Relaxed structures from a DFT study of gaseous B(SiH3)3; name: tris(silyl)borane

They can include metastable forms and fragments. An ion may have rearranged or come apart. Learned potentials proposed many of the starting structures.

The neutral form of B(SiH3)3 (1 B, 9 H and 3 Si atoms, singlet), relaxed in ωB97X-D3(BJ):
13
pbc="F F F"
B -0.002 -0.002 0.063
Si -1.165 -1.246 -0.979
H -0.413 -2.215 -1.821
H -2.175 -0.559 -1.83
H -1.891 -2.014 0.078
Si -0.694 1.816 0.508
H -0.318 2.649 -0.674
H -0.09 2.429 1.722
H -2.177 1.857 0.645
Si 1.853 -0.578 0.526
H 2.671 -0.148 -0.648
H 1.988 -2.054 0.665
H 2.413 0.066 1.745

The cation of B(SiH3)3 (1 B, 9 H and 3 Si atoms, charge +1, doublet), relaxed in ωB97X-D3(BJ):
13
pbc="F F F"
B 0.157 -0.221 -0.359
Si -1.496 1.018 -0.322
H -2.324 0.278 -1.314
H -2.094 1.013 1.029
H -1.093 2.363 -0.771
Si 0.773 0.552 1.465
H 2.226 0.259 1.334
H 0.492 1.999 1.552
H 0.1 -0.229 2.519
Si 0.613 -1.939 -0.956
H 0.802 0.026 -1.419
H 1.935 -2.537 -0.675
H -0.092 -2.584 -2.084

The anion of B(SiH3)3 (1 B, 9 H and 3 Si atoms, charge -1, doublet), relaxed in ωB97X-D3(BJ):
13
pbc="F F F"
B 0.034 0.034 -0.074
Si -1.118 -1.206 -1.057
H -0.396 -2.168 -1.964
H -2.137 -0.555 -1.957
H -1.971 -2.13 -0.217
Si -0.669 1.768 0.497
H -1.627 2.419 -0.467
H 0.373 2.828 0.745
H -1.457 1.777 1.788
Si 1.803 -0.546 0.526
H 2.53 -1.467 -0.421
H 1.847 -1.321 1.824
H 2.787 0.566 0.777
